Relaxed structures: Pna21 MgGeN2(010) on P42/mbc SeO2(100)

3 cells of MgGeN2(010) on 2 of SeO2(100), with [001] along [001]; the film is strained by +0.1% and −2.0% in the plane and +0.8% along its normal. The learned potential PET-MAD placed the film on the substrate, for up to three pairs of terminations. DFT then relaxed up to 6 Å on each side of the interface, with the rest of the substrate held and the rest of the film rigid, and the same atoms of each slab alone.

The interface (36 Ge, 36 Mg, 72 N, 80 O and 40 Se atoms), relaxed in r2SCAN+rVV10:
264
Lattice="5.0592 0 0 0 16.4874 0 0 0 56" pbc="T T F"
O 5.044 2.524 7.177
O 5.044 10.768 7.177
Se 5.049 2.302 8.75
Se 5.049 10.546 8.75
O 1.252 0.961 8.936
O 1.252 9.204 8.936
O 3.795 0.953 8.95
O 3.795 9.197 8.95
O 2.537 3.682 9.109
O 2.537 11.926 9.109
Se 2.529 5.262 9.467
Se 2.529 13.506 9.467
Se 2.516 1.067 10.173
Se 2.516 9.311 10.173
O 2.512 7.723 10.633
O 2.512 15.967 10.633
O 1.21 5.241 10.676
O 3.812 5.259 10.721
O 1.21 13.484 10.676
O 3.812 13.502 10.721
Se 5.05 6.588 10.857
Se 5.05 14.831 10.857
O 5.055 1.466 11.52
O 5.055 9.709 11.52
O 0.01 6.756 12.467
O 0.01 14.999 12.467
Se 5.058 1.723 13.124
Se 5.058 9.966 13.124
O 1.27 3.013 13.185
O 3.791 3.016 13.187
O 1.27 11.256 13.185
O 3.791 11.26 13.187
O 2.53 0.502 13.473
O 2.53 8.746 13.473
Se 2.53 7.13 13.757
Se 2.53 15.373 13.757
Se 2.53 3.008 14.475
Se 2.53 11.251 14.475
O 2.53 4.624 14.76
O 2.53 12.868 14.76
O 1.265 7.114 15.047
O 3.794 7.114 15.047
O 1.265 15.357 15.047
O 3.794 15.357 15.047
Se 0 5.824 15.063
Se 0 14.068 15.063
O 0 2.704 15.675
O 0 10.948 15.675
O 0 5.539 16.68
O 0 13.783 16.68
O 1.265 1.13 17.307
O 3.794 1.13 17.307
Se 0 2.42 17.291
O 1.265 9.374 17.307
O 3.794 9.374 17.307
Se 0 10.664 17.291
O 2.53 3.619 17.595
O 2.53 11.863 17.595
Se 2.53 5.236 17.879
Se 2.53 13.48 17.879
Se 2.53 1.114 18.597
Se 2.53 9.358 18.597
O 2.53 7.741 18.881
O 2.53 15.985 18.881
O 1.265 5.252 19.169
O 3.794 5.252 19.169
Se 0 6.542 19.185
O 1.265 13.495 19.169
O 3.794 13.495 19.169
Se 0 14.786 19.185
O 0 1.417 19.797
O 0 9.661 19.797
O 0 6.826 20.802
O 0 15.07 20.802
Se 0 1.702 21.413
O 1.265 2.992 21.429
O 3.794 2.992 21.429
Se 0 9.946 21.413
O 1.265 11.236 21.429
O 3.794 11.236 21.429
O 2.53 0.502 21.717
O 2.53 8.746 21.717
Se 2.53 7.13 22.001
Se 2.53 15.373 22.001
Se 2.53 3.008 22.719
Se 2.53 11.251 22.719
O 2.538 4.603 23.022
O 2.524 12.854 23.028
O 3.804 7.161 23.239
Se 5.046 5.833 23.306
O 1.278 7.122 23.279
Se 0.012 14.094 23.317
O 1.271 15.375 23.293
O 3.793 15.36 23.296
O 0.048 2.433 24.105
O 4.981 10.84 24.093
O 4.974 5.567 24.885
O 0.039 13.833 24.931
Se 4.986 2.655 25.714
O 1.487 9.611 25.71
Se 0.112 10.793 25.703
O 1.773 3.703 25.849
O 3.534 1.337 25.944
O 2.849 12.039 25.919
Se 2.791 13.657 26.114
O 4.084 9.405 26.215
O 0.959 1.314 26.431
Se 2.146 5.256 26.435
O 3.618 4.903 27.003
Se 2.562 9.495 27.172
Se 2.498 1.726 27.296
O 1.462 13.631 27.318
O 2.419 7.927 27.51
O 3.967 13.819 27.465
Se 0.276 14.987 27.509
O 2.618 0.342 28.2
O 1.177 5.242 28.197
Se 4.945 6.417 28.459
O 0.365 15.139 29.118
O 3.898 5.552 29.435
N 0.639 7.205 29.933
Mg 2.39 1.053 30.241
N 0.36 1.272 30.211
N 0.352 12.211 30.234
Mg 2.542 6.686 30.263
Mg 2.365 12.27 30.397
N 3.028 3.03 30.541
N 3.126 8.7 30.509
N 3.082 14.134 30.549
Ge 4.793 2.823 30.648
Ge 4.878 8.644 30.607
Ge 4.859 13.874 30.564
N 0.515 3.921 31.891
Mg 4.913 5.797 31.929
N 0.551 14.822 31.941
Mg 4.96 0.27 31.951
Ge 2.365 3.9 31.99
N 0.599 9.395 31.99
Mg 4.968 11.36 32.01
Ge 2.395 14.903 32.045
N 2.879 0.206 32.144
N 2.836 5.749 32.102
Ge 2.449 9.463 32.078
N 2.9 11.233 32.169
N 2.857 3.002 33.567
N 2.894 8.469 33.573
N 2.888 13.969 33.607
Ge 2.371 1.184 33.65
Mg 4.953 3.073 33.713
Ge 2.363 6.667 33.654
Ge 2.378 12.198 33.703
Mg 4.961 14.076 33.731
N 0.519 1.109 33.796
N 0.511 6.603 33.771
Mg 4.96 8.557 33.77
N 0.534 12.105 33.822
N 3.052 0.475 35.224
N 3.05 5.972 35.216
N 3.057 11.441 35.237
Mg 2.424 4.003 35.336
Mg 2.424 9.499 35.336
Mg 2.424 14.995 35.336
Ge 4.899 0.395 35.36
Ge 4.899 5.891 35.36
Ge 4.899 11.386 35.36
N 0.346 4.098 35.476
N 0.346 9.594 35.476
N 0.346 15.09 35.476
N 0.346 1.351 36.887
N 0.346 6.847 36.887
N 0.346 12.342 36.887
Mg 2.424 1.256 37.028
Ge 4.9 3.143 37.004
Mg 2.424 6.751 37.028
Ge 4.9 8.639 37.004
Mg 2.424 12.247 37.028
Ge 4.9 14.135 37.004
N 3.052 3.217 37.132
N 3.052 8.712 37.132
N 3.052 14.208 37.132
N 0.525 3.868 38.555
N 0.525 9.364 38.555
N 0.525 14.859 38.555
Mg 4.953 0.332 38.658
Ge 2.372 3.942 38.683
Mg 4.953 5.828 38.658
Ge 2.372 9.438 38.683
Mg 4.953 11.324 38.658
Ge 2.372 14.934 38.683
N 2.878 0.237 38.799
N 2.878 5.733 38.799
N 2.878 11.229 38.799
N 2.878 2.985 40.209
N 2.878 8.481 40.209
N 2.878 13.977 40.209
Ge 2.372 1.193 40.326
Mg 4.953 3.08 40.35
Ge 2.372 6.689 40.326
Mg 4.953 8.576 40.35
Ge 2.372 12.185 40.326
Mg 4.953 14.072 40.35
N 0.524 1.119 40.451
N 0.524 6.615 40.451
N 0.524 12.111 40.451
N 3.051 0.468 41.878
N 3.051 5.964 41.878
N 3.051 11.46 41.878
Ge 4.899 0.395 42.003
Mg 2.424 4.003 41.979
Ge 4.899 5.891 42.003
Mg 2.424 9.499 41.979
Ge 4.899 11.386 42.003
Mg 2.424 14.995 41.979
N 0.346 4.098 42.119
N 0.346 9.594 42.119
N 0.346 15.09 42.119
N 0.346 1.351 43.531
N 0.346 6.847 43.531
N 0.346 12.342 43.531
Ge 4.9 3.143 43.648
Ge 4.9 8.639 43.648
Ge 4.9 14.135 43.648
Mg 2.424 1.256 43.672
Mg 2.424 6.751 43.672
Mg 2.424 12.247 43.672
N 3.052 3.217 43.775
N 3.052 8.712 43.775
N 3.052 14.208 43.775
N 0.522 3.863 45.2
N 0.522 9.358 45.2
N 0.522 14.854 45.2
Mg 4.959 0.329 45.261
Ge 2.366 3.941 45.324
Mg 4.959 5.825 45.261
Ge 2.366 9.437 45.324
Mg 4.959 11.32 45.261
Ge 2.366 14.933 45.324
N 2.878 0.242 45.437
N 2.878 5.737 45.437
N 2.878 11.233 45.437
N 2.862 2.995 46.859
N 2.862 8.491 46.859
N 2.862 13.986 46.859
Ge 2.392 1.203 46.967
Mg 4.942 3.05 47.026
Ge 2.392 6.699 46.967
Mg 4.942 8.546 47.026
Ge 2.392 12.194 46.967
Mg 4.942 14.041 47.026
N 0.546 1.141 47.072
N 0.546 6.637 47.072
N 0.546 12.133 47.072
Ge 4.819 0.114 48.335
Ge 4.819 5.609 48.335
Ge 4.819 11.105 48.335
N 3.071 0.445 48.498
N 3.071 5.941 48.498
N 3.071 11.437 48.498
Mg 2.356 4.019 48.624
Mg 2.356 9.515 48.624
Mg 2.356 15.011 48.624
N 0.345 4.033 48.777
N 0.345 9.529 48.777
N 0.345 15.025 48.777

The strained slab of Pna21 MgGeN2(010) alone (36 Ge, 36 Mg and 72 N atoms), relaxed in r2SCAN+rVV10:
144
Lattice="5.0592 0 0 0 16.4874 0 0 0 32" pbc="T T F"
N 0.287 1.411 6.714
N 0.287 6.907 6.714
N 0.287 12.402 6.714
Mg 2.303 1.397 6.861
Mg 2.303 6.893 6.861
Mg 2.303 12.389 6.861
N 3.009 3.318 7.008
N 3.009 8.813 7.008
N 3.009 14.309 7.008
Ge 4.76 2.992 7.153
Ge 4.76 8.488 7.153
Ge 4.76 13.984 7.153
N 0.481 4.021 8.428
N 0.481 9.517 8.428
N 0.481 15.013 8.428
Mg 4.883 0.439 8.467
Ge 2.329 4.083 8.531
Mg 4.883 5.934 8.467
Ge 2.329 9.579 8.531
Mg 4.883 11.43 8.467
Ge 2.329 15.075 8.531
N 2.806 0.381 8.636
N 2.806 5.877 8.636
N 2.806 11.373 8.636
N 2.815 3.127 10.071
N 2.815 8.622 10.071
N 2.815 14.118 10.071
Ge 2.306 1.33 10.171
Mg 4.896 3.209 10.233
Ge 2.306 6.826 10.171
Mg 4.896 8.705 10.233
Ge 2.306 12.322 10.17
Mg 4.896 14.201 10.233
N 0.459 1.246 10.3
N 0.459 6.742 10.3
N 0.459 12.238 10.3
N 2.992 0.601 11.723
N 2.992 6.097 11.723
N 2.992 11.593 11.723
Mg 2.363 4.136 11.833
Mg 2.363 9.632 11.833
Mg 2.363 15.127 11.833
Ge 4.838 0.527 11.857
Ge 4.838 6.023 11.857
Ge 4.838 11.519 11.857
N 0.285 4.231 11.973
N 0.285 9.727 11.973
N 0.285 15.223 11.973
N 0.285 1.484 13.385
N 0.285 6.979 13.385
N 0.285 12.475 13.385
Mg 2.363 1.388 13.525
Ge 4.839 3.276 13.501
Mg 2.363 6.884 13.525
Ge 4.839 8.772 13.501
Mg 2.363 12.38 13.525
Ge 4.839 14.268 13.501
N 2.991 3.349 13.629
N 2.991 8.845 13.629
N 2.991 14.341 13.629
N 0.464 4 15.053
N 0.464 9.496 15.053
N 0.464 14.992 15.053
Mg 4.892 0.465 15.155
Ge 2.311 4.075 15.18
Mg 4.892 5.961 15.155
Ge 2.311 9.571 15.18
Mg 4.892 11.457 15.155
Ge 2.311 15.067 15.18
N 2.817 0.37 15.297
N 2.817 5.866 15.297
N 2.817 11.362 15.297
N 2.817 3.118 16.707
N 2.817 8.614 16.707
N 2.817 14.11 16.707
Ge 2.311 1.326 16.823
Mg 4.892 3.213 16.847
Ge 2.311 6.822 16.823
Mg 4.892 8.709 16.847
Ge 2.311 12.318 16.823
Mg 4.892 14.205 16.847
N 0.463 1.252 16.949
N 0.463 6.748 16.949
N 0.463 12.244 16.949
N 2.99 0.601 18.375
N 2.99 6.097 18.375
N 2.99 11.592 18.375
Ge 4.838 0.527 18.501
Mg 2.363 4.136 18.477
Ge 4.838 6.023 18.501
Mg 2.363 9.632 18.477
Ge 4.838 11.519 18.501
Mg 2.363 15.127 18.477
N 0.285 4.231 18.617
N 0.285 9.727 18.617
N 0.285 15.223 18.617
N 0.285 1.484 20.029
N 0.285 6.979 20.029
N 0.285 12.475 20.029
Ge 4.839 3.276 20.145
Ge 4.839 8.772 20.145
Ge 4.839 14.268 20.145
Mg 2.363 1.388 20.169
Mg 2.363 6.884 20.169
Mg 2.363 12.38 20.169
N 2.991 3.349 20.273
N 2.991 8.845 20.273
N 2.991 14.341 20.273
N 0.461 3.995 21.697
N 0.461 9.491 21.697
N 0.461 14.987 21.697
Mg 4.898 0.462 21.758
Ge 2.305 4.074 21.821
Mg 4.898 5.957 21.758
Ge 2.305 9.57 21.821
Mg 4.898 11.453 21.758
Ge 2.305 15.066 21.821
N 2.817 0.374 21.935
N 2.817 5.87 21.935
N 2.817 11.366 21.935
N 2.801 3.128 23.357
N 2.801 8.623 23.357
N 2.801 14.119 23.357
Ge 2.331 1.335 23.465
Mg 4.881 3.183 23.523
Ge 2.331 6.831 23.465
Mg 4.881 8.678 23.523
Ge 2.331 12.327 23.465
Mg 4.881 14.174 23.523
N 0.485 1.274 23.57
N 0.485 6.77 23.57
N 0.485 12.265 23.57
Ge 4.758 0.246 24.832
Ge 4.758 5.742 24.832
Ge 4.758 11.238 24.832
N 3.01 0.578 24.996
N 3.01 6.074 24.996
N 3.01 11.569 24.996
Mg 2.295 4.152 25.121
Mg 2.295 9.648 25.121
Mg 2.295 15.144 25.121
N 0.284 4.166 25.275
N 0.284 9.662 25.275
N 0.284 15.158 25.275

The interface (36 Ge, 36 Mg, 72 N, 80 O and 40 Se atoms), relaxed in r2SCAN+rVV10:
264
Lattice="5.0592 0 0 0 16.4874 0 0 0 56" pbc="T T F"
O 5.044 2.524 7.035
O 5.044 10.768 7.035
Se 5.049 2.302 8.608
Se 5.049 10.546 8.608
O 1.252 0.961 8.794
O 3.795 0.953 8.808
O 1.252 9.204 8.794
O 3.795 9.197 8.808
O 2.537 3.682 8.967
O 2.537 11.926 8.967
Se 2.529 5.262 9.325
Se 2.529 13.506 9.325
Se 2.516 1.067 10.031
Se 2.516 9.311 10.031
O 1.21 5.241 10.534
O 2.512 7.723 10.491
O 1.21 13.484 10.534
O 2.512 15.967 10.491
O 3.812 5.259 10.579
O 3.812 13.502 10.579
Se 5.05 6.588 10.715
Se 5.05 14.831 10.715
O 5.055 1.466 11.379
O 5.055 9.709 11.379
O 0.01 6.756 12.325
O 0.01 14.999 12.325
Se 5.058 1.723 12.982
O 1.27 3.013 13.043
O 3.791 3.016 13.045
Se 5.058 9.966 12.982
O 1.27 11.256 13.043
O 3.791 11.26 13.045
O 2.53 0.502 13.331
O 2.53 8.746 13.331
Se 2.53 7.13 13.615
Se 2.53 15.373 13.615
Se 2.53 3.008 14.333
Se 2.53 11.251 14.333
O 2.53 4.624 14.618
O 2.53 12.868 14.618
Se 0 5.824 14.921
O 1.265 7.114 14.905
O 3.794 7.114 14.905
Se 0 14.068 14.921
O 1.265 15.357 14.905
O 3.794 15.357 14.905
O 0 2.704 15.533
O 0 10.948 15.533
O 0 5.539 16.538
O 0 13.783 16.538
Se 0 2.42 17.149
Se 0 10.664 17.149
O 1.265 1.13 17.165
O 3.794 1.13 17.165
O 1.265 9.374 17.165
O 3.794 9.374 17.165
O 2.53 3.619 17.453
O 2.53 11.863 17.453
Se 2.53 5.236 17.737
Se 2.53 13.48 17.737
Se 2.53 1.114 18.455
Se 2.53 9.358 18.455
O 2.53 7.741 18.74
O 2.53 15.985 18.74
O 1.265 5.252 19.027
O 3.794 5.252 19.027
Se 0 6.542 19.043
O 1.265 13.495 19.027
O 3.794 13.495 19.027
Se 0 14.786 19.043
O 0 1.417 19.655
O 0 9.661 19.655
O 0 6.826 20.66
O 0 15.07 20.66
Se 0 1.702 21.271
O 1.265 2.992 21.287
O 3.794 2.992 21.287
Se 0 9.946 21.271
O 1.265 11.236 21.287
O 3.794 11.236 21.287
O 2.53 0.502 21.575
O 2.53 8.746 21.575
Se 2.53 7.13 21.859
Se 2.53 15.373 21.859
Se 2.53 3.008 22.577
Se 2.53 11.251 22.577
O 2.547 4.591 22.931
O 2.537 12.86 22.861
O 3.798 7.182 23.121
Se 5.056 14.056 23.097
O 1.262 15.342 23.145
O 3.798 15.348 23.14
O 1.281 7.159 23.156
Se 5.055 5.884 23.321
O 0.255 10.846 23.901
O 0.125 2.877 23.965
O 5.04 13.701 24.69
O 5.013 5.747 24.929
O 3.348 1.811 25.43
Se 0.089 10.865 25.513
Se 4.864 2.921 25.56
O 3.778 9.705 25.584
O 2.434 12.061 25.752
Se 2.443 13.691 25.917
O 0.75 1.445 26.1
O 1.204 9.496 26.054
O 1.69 3.879 26.642
O 2.49 16.254 26.775
Se 2.374 1.395 26.878
Se 2.47 5.315 26.953
Se 2.679 9.751 27.037
Se 4.976 15.113 26.964
O 1.18 13.817 27.175
O 3.735 13.794 27.162
O 2.932 8.236 27.542
O 3.823 4.776 27.739
Se 0.083 7.075 28.384
O 1.524 6.006 28.5
O 4.967 15.743 28.453
N 0.656 8.53 29.232
O 4.377 6.399 29.747
Mg 4.395 4.259 29.846
N 0.017 2.288 29.956
Mg 4.769 10.333 30.065
N 0.117 12.749 30.074
Mg 4.453 14.838 30.125
Ge 2.102 8.145 30.284
Ge 1.677 2.433 30.434
N 2.487 4.023 30.42
N 2.82 9.771 30.428
N 2.432 14.896 30.377
Ge 1.756 13.252 30.51
N 2.324 6.93 31.612
N 2.403 1.26 31.681
Mg 4.462 1.386 31.696
Ge 1.89 5.018 31.802
Mg 4.494 6.855 31.769
Ge 1.903 15.964 31.804
N 2.544 12.304 31.868
N 0.053 15.852 31.894
N 0.07 4.951 31.968
N 0.245 10.397 32.04
Ge 2.081 10.528 31.968
Mg 4.575 12.359 32.008
N 2.615 4.356 33.389
N 2.616 15.31 33.4
Mg 2.002 2.332 33.496
Ge 4.47 4.205 33.502
Mg 2.004 7.793 33.521
N 2.708 9.733 33.473
Ge 4.462 15.225 33.505
N 4.948 2.387 33.612
N 4.985 7.854 33.612
Ge 4.548 9.655 33.554
Mg 2.01 13.377 33.585
N 5.001 13.429 33.687
N 4.985 16.146 35.047
N 4.978 5.15 35.061
N 5.012 10.649 35.067
Ge 4.487 1.456 35.18
Mg 2.012 5.064 35.204
Ge 4.487 6.952 35.18
Mg 2.012 10.56 35.204
Ge 4.487 12.448 35.18
Mg 2.012 16.056 35.204
N 2.64 1.529 35.307
N 2.64 7.025 35.307
N 2.64 12.521 35.307
N 0.113 2.18 36.731
N 0.113 7.676 36.731
N 0.113 13.172 36.731
Mg 4.541 4.141 36.834
Mg 4.541 9.637 36.834
Mg 4.541 15.132 36.834
Ge 1.96 2.255 36.859
Ge 1.96 7.751 36.859
Ge 1.96 13.246 36.859
N 2.466 4.046 36.975
N 2.466 9.542 36.975
N 2.466 15.038 36.975
N 2.466 1.298 38.385
N 2.466 6.794 38.385
N 2.466 12.29 38.385
Mg 4.54 1.393 38.526
Ge 1.96 5.002 38.502
Mg 4.54 6.889 38.526
Ge 1.96 10.498 38.502
Mg 4.54 12.385 38.526
Ge 1.96 15.994 38.502
N 0.112 4.928 38.627
N 0.112 10.424 38.627
N 0.112 15.92 38.627
N 2.639 4.277 40.054
N 2.639 9.772 40.054
N 2.639 15.268 40.054
Mg 2.012 2.316 40.156
Ge 4.487 4.203 40.179
Mg 2.012 7.812 40.156
Ge 4.487 9.699 40.179
Mg 2.012 13.307 40.156
Ge 4.487 15.195 40.179
N 4.993 2.411 40.295
N 4.993 7.907 40.295
N 4.993 13.403 40.295
N 4.993 5.16 41.707
N 4.993 10.655 41.707
N 4.993 16.151 41.707
Ge 4.487 1.456 41.824
Mg 2.012 5.064 41.848
Ge 4.487 6.952 41.824
Mg 2.012 10.56 41.848
Ge 4.487 12.448 41.824
Mg 2.012 16.056 41.848
N 2.64 1.529 41.951
N 2.64 7.025 41.951
N 2.64 12.521 41.951
N 0.113 2.18 43.375
N 0.113 7.676 43.375
N 0.113 13.172 43.375
Ge 1.96 2.255 43.502
Mg 4.541 4.141 43.478
Ge 1.96 7.751 43.502
Mg 4.541 9.637 43.478
Ge 1.96 13.246 43.502
Mg 4.541 15.132 43.478
N 2.466 4.046 43.619
N 2.466 9.542 43.619
N 2.466 15.038 43.619
N 2.454 1.301 45.031
N 2.454 6.797 45.031
N 2.454 12.293 45.031
Mg 4.54 1.376 45.133
Ge 1.959 4.998 45.144
Mg 4.54 6.872 45.133
Ge 1.959 10.494 45.144
Mg 4.54 12.368 45.133
Ge 1.959 15.989 45.144
N 0.112 4.911 45.271
N 0.112 10.407 45.271
N 0.112 15.903 45.271
N 2.641 4.269 46.699
N 2.641 9.764 46.699
N 2.641 15.26 46.699
Mg 1.997 2.32 46.838
Ge 4.48 4.179 46.821
Mg 1.997 7.816 46.838
Ge 4.48 9.675 46.821
Mg 1.997 13.312 46.838
Ge 4.48 15.171 46.821
N 5.008 2.396 46.93
N 5.008 7.892 46.93
N 5.008 13.388 46.93
Ge 4.287 1.282 48.191
Ge 4.287 6.777 48.191
Ge 4.287 12.273 48.191
N 5.011 5.125 48.329
N 5.011 10.621 48.329
N 5.011 16.117 48.329
Mg 1.96 5.13 48.468
Mg 1.96 10.626 48.468
Mg 1.96 16.121 48.468
N 2.622 1.526 48.617
N 2.622 7.022 48.617
N 2.622 12.518 48.617

The strained slab of Pna21 MgGeN2(010) alone (36 Ge, 36 Mg and 72 N atoms), relaxed in r2SCAN+rVV10:
144
Lattice="5.0592 0 0 0 16.4874 0 0 0 32" pbc="T T F"
N 0.072 2.486 6.711
N 0.072 7.982 6.711
N 0.072 13.478 6.711
Mg 4.473 4.382 6.86
Mg 4.473 9.878 6.86
Mg 4.473 15.374 6.86
N 2.466 4.379 7.015
N 2.466 9.874 7.015
N 2.466 15.37 7.015
Ge 1.741 2.721 7.132
Ge 1.741 8.217 7.131
Ge 1.741 13.713 7.132
N 2.461 1.611 8.408
N 2.461 7.107 8.409
N 2.461 12.603 8.409
Mg 4.508 1.694 8.487
Ge 1.931 5.325 8.515
Mg 4.508 7.19 8.487
Ge 1.931 10.821 8.515
Mg 4.508 12.686 8.487
Ge 1.931 16.317 8.515
N 0.087 5.24 8.636
N 0.087 10.736 8.636
N 0.087 16.232 8.636
N 2.617 4.593 10.072
N 2.617 10.089 10.072
N 2.617 15.585 10.072
Mg 1.991 2.632 10.2
Ge 4.466 4.506 10.189
Mg 1.99 8.128 10.2
Ge 4.466 10.002 10.189
Mg 1.99 13.624 10.2
Ge 4.466 15.498 10.189
N 4.966 2.706 10.305
N 4.966 8.202 10.305
N 4.966 13.697 10.305
N 4.972 5.457 11.721
N 4.972 10.953 11.721
N 4.972 16.449 11.721
Ge 4.471 1.759 11.84
Ge 4.471 7.255 11.84
Ge 4.471 12.751 11.84
Mg 1.995 5.368 11.864
Mg 1.995 10.863 11.864
Mg 1.995 16.359 11.864
N 2.623 1.833 11.968
N 2.623 7.329 11.968
N 2.623 12.825 11.968
N 0.096 2.484 13.392
N 0.096 7.98 13.392
N 0.096 13.476 13.392
Ge 1.943 2.558 13.519
Mg 4.524 4.444 13.494
Ge 1.943 8.054 13.519
Mg 4.524 9.94 13.494
Ge 1.943 13.55 13.519
Mg 4.524 15.436 13.494
N 2.449 4.349 13.636
N 2.449 9.845 13.636
N 2.449 15.341 13.636
N 2.449 1.601 15.046
N 2.449 7.097 15.046
N 2.449 12.593 15.046
Mg 4.524 1.696 15.186
Ge 1.943 5.305 15.162
Mg 4.524 7.192 15.186
Ge 1.943 10.801 15.162
Mg 4.524 12.688 15.186
Ge 1.943 16.297 15.162
N 0.095 5.231 15.288
N 0.095 10.727 15.288
N 0.095 16.223 15.288
N 2.622 4.58 16.714
N 2.622 10.076 16.714
N 2.622 15.572 16.714
Mg 1.995 2.619 16.816
Ge 4.47 4.507 16.84
Mg 1.995 8.115 16.816
Ge 4.47 10.002 16.84
Mg 1.995 13.611 16.816
Ge 4.47 15.498 16.84
N 4.976 2.715 16.956
N 4.976 8.21 16.956
N 4.976 13.706 16.956
N 4.976 5.463 18.368
N 4.976 10.959 18.368
N 4.976 16.454 18.368
Ge 4.471 1.759 18.484
Mg 1.995 5.368 18.508
Ge 4.471 7.255 18.484
Mg 1.995 10.863 18.508
Ge 4.471 12.751 18.484
Mg 1.995 16.359 18.508
N 2.623 1.833 18.612
N 2.623 7.329 18.612
N 2.623 12.825 18.612
N 0.096 2.484 20.035
N 0.096 7.98 20.035
N 0.096 13.476 20.035
Mg 4.524 4.444 20.138
Mg 4.524 9.94 20.138
Mg 4.524 15.436 20.138
Ge 1.943 2.558 20.163
Ge 1.943 8.054 20.163
Ge 1.943 13.55 20.163
N 2.449 4.349 20.28
N 2.449 9.845 20.28
N 2.449 15.341 20.28
N 2.437 1.605 21.692
N 2.437 7.1 21.692
N 2.437 12.596 21.692
Mg 4.523 1.68 21.793
Ge 1.942 5.301 21.805
Mg 4.523 7.175 21.793
Ge 1.942 10.797 21.805
Mg 4.523 12.671 21.793
Ge 1.942 16.293 21.805
N 0.095 5.215 21.932
N 0.095 10.711 21.932
N 0.095 16.206 21.932
N 2.624 4.572 23.36
N 2.624 10.068 23.36
N 2.624 15.564 23.36
Mg 1.98 2.623 23.499
Ge 4.463 4.483 23.481
Mg 1.98 8.119 23.499
Ge 4.463 9.979 23.481
Mg 1.98 13.615 23.499
Ge 4.463 15.474 23.481
N 4.992 2.7 23.59
N 4.992 8.196 23.59
N 4.992 13.691 23.59
Ge 4.27 1.585 24.852
Ge 4.27 7.081 24.852
Ge 4.27 12.577 24.852
N 4.994 5.429 24.989
N 4.994 10.924 24.989
N 4.994 16.42 24.989
Mg 1.943 5.433 25.129
Mg 1.943 10.929 25.129
Mg 1.943 16.425 25.129
N 2.605 1.83 25.277
N 2.605 7.325 25.277
N 2.605 12.821 25.277
